Relaxed crystal structures

Cu3TaO4 (P-62m), relaxed in r2SCAN:
{"group": "P-62m", "cell": {"a": 5.526, "c": 3.805}, "sites": [["Cu", "3f", 0.4424, 0, 0], ["Ta", "1b", 0, 0, 0.5], ["O", "1a", 0, 0, 0], ["O", "3g", 0.3478, 0, 0.5]]}

Cu3TaO4 (C2/c), relaxed in r2SCAN:
{"group": "C2/c", "cell": {"a": 12.048, "b": 7.206, "c": 5.01, "beta": 108.71}, "sites": [["Ta", "4e", 0, 0.1445, 0.25], ["Cu", "4e", 0, 0.6152, 0.25], ["Cu", "8f", 0.2559, 0.1107, 0.7598], ["O", "8f", 0.0987, 0.0635, 0.6235], ["O", "8f", 0.0889, 0.6664, 0.636]]}

Cu3TaO4 (C2/c), relaxed in r2SCAN:
{"group": "C2/c", "cell": {"a": 3.88, "b": 27.528, "c": 3.894, "beta": 89.52}, "sites": [["Ta", "4e", 0, 0.0484, 0.25], ["O", "4e", 0, 0.969, 0.25], ["O", "4e", 0, 0.5474, 0.25], ["O", "4e", 0, 0.1176, 0.25], ["O", "4e", 0, 0.2947, 0.25], ["Cu", "8f", 0.2425, 0.1641, 0.4835], ["Cu", "4c", 0.25, 0.25, 0]]}

Cu3TaO4 (I-4), relaxed in r2SCAN:
{"group": "I-4", "cell": {"a": 3.884, "c": 55.198}, "sites": [["Ta", "4e", 0, 0, 0.0344], ["Ta", "4f", 0, 0.5, 0.0829], ["O", "2a", 0, 0, 0], ["O", "4f", 0, 0.5, 0.9652], ["O", "4f", 0, 0.5, 0.0434], ["O", "4e", 0, 0, 0.074], ["O", "4e", 0, 0, 0.5825], ["O", "4f", 0, 0.5, 0.1174], ["O", "4f", 0, 0.5, 0.8386], ["O", "4f", 0, 0.5, 0.2057], ["O", "2d", 0, 0.5, 0.75], ["Cu", "8g", 0.2429, 0.2666, 0.1407], ["Cu", "8g", 0.7507, 0.2502, 0.1835], ["Cu", "8g", 0.2498, 0.2502, 0.2279]]}

Cu3TaO4 (R-3), relaxed in r2SCAN:
{"group": "R-3", "cell": {"a": 6.197, "c": 81.089}, "sites": [["Ta", "3a", 0, 0, 0], ["Cu", "9e", 0.5, 0, 0], ["O", "18f", 0.0298, 0.2773, 0.0142], ["Ta", "18f", 0.0311, 0.3355, 0.0392], ["O", "18f", 0.4182, 0.3329, 0.0387], ["O", "6c", 0, 0, 0.0416], ["O", "6c", "1/3", "2/3", 0.034], ["O", "18f", 0.0969, 0.3854, 0.0624], ["Ta", "6c", "1/3", "2/3", 0.0791], ["Cu", "18f", 0.8382, 0.7139, 0.0794], ["O", "18f", 0.5496, 0.9752, 0.0899], ["Cu", "18f", 0.7413, 0.989, 0.1079], ["O", "6c", 0, 0, 0.1198], ["Cu", "6c", 0, 0, 0.1419], ["Cu", "18f", 0.5074, 0.005, 0.1368], ["O", "6c", "2/3", "1/3", 0.1296], ["O", "6c", "1/3", "2/3", 0.1433], ["O", "6c", 0, 0, 0.1643], ["Cu", "3b", 0, 0, 0.5], ["Cu", "9d", 0.5, 0, 0.5]]}

Cu3TaO4 (C2/c), relaxed in r2SCAN:
{"group": "C2/c", "cell": {"a": 3.883, "b": 138.048, "c": 3.885, "beta": 89.9}, "sites": [["Ta", "4e", 0, 0.0097, 0.25], ["Ta", "4e", 0, 0.0372, 0.25], ["Ta", "4e", 0, 0.5566, 0.25], ["Ta", "4e", 0, 0.5841, 0.25], ["Ta", "4e", 0, 0.3965, 0.25], ["O", "4e", 0, 0.9939, 0.25], ["O", "4e", 0, 0.5096, 0.25], ["O", "4e", 0, 0.0235, 0.25], ["O", "4e", 0, 0.5409, 0.25], ["O", "4e", 0, 0.9627, 0.25], ["O", "4e", 0, 0.053, 0.25], ["O", "4e", 0, 0.4435, 0.25], ["O", "4e", 0, 0.5704, 0.25], ["O", "4e", 0, 0.4123, 0.25], ["O", "4e", 0, 0.0843, 0.25], ["O", "4e", 0, 0.6, 0.25], ["O", "4e", 0, 0.8966, 0.25], ["O", "4e", 0, 0.3827, 0.25], ["O", "4e", 0, 0.1349, 0.25], ["O", "4e", 0, 0.3473, 0.25], ["O", "4e", 0, 0.1703, 0.25], ["O", "4e", 0, 0.3119, 0.25], ["O", "4e", 0, 0.2057, 0.25], ["O", "4e", 0, 0.2765, 0.25], ["O", "4e", 0, 0.2411, 0.25], ["Cu", "8f", 0.2572, 0.1266, 0.5166], ["Cu", "8f", 0.2507, 0.1438, -0.0002], ["Cu", "8f", 0.2501, 0.1615, 0.5002], ["Cu", "8f", 0.25, 0.1792, 0], ["Cu", "8f", 0.25, 0.1969, 0.5], ["Cu", "8f", 0.25, 0.2146, 0], ["Cu", "8f", 0.25, 0.2323, 0.5], ["Cu", "4c", 0.25, 0.25, 0]]}

Cu3TaO4 (I-42m), relaxed in r2SCAN:
{"group": "I-42m", "cell": {"a": 4.664, "c": 9.159}, "sites": [["Ta", "2a", 0, 0, 0], ["Cu", "2b", 0, 0, 0.5], ["Cu", "4d", 0, 0.5, 0.25], ["O", "8i", 0.2334, 0.2334, 0.1176]]}

Cu3TaO4 (P-1), relaxed in r2SCAN:
{"group": "P-1", "cell": {"a": 3.89, "b": 3.908, "c": 13.845, "alpha": 81.97, "beta": 89.6, "gamma": 89.51}, "sites": [["Cu", "1a", 0, 0, 0], ["Cu", "1e", 0.5, 0.5, 0], ["Cu", "2i", 0.0135, 0.5945, 0.8278], ["Cu", "2i", 0.4803, 0.0781, 0.8289], ["Ta", "2i", 0.2477, 0.9886, 0.5967], ["O", "2i", 0.2423, 0.8901, 0.7354], ["O", "2i", 0.249, 0.4643, 0.595], ["O", "2i", 0.2497, 0.7071, 0.0895], ["O", "2i", 0.251, 0.0265, 0.4381]]}
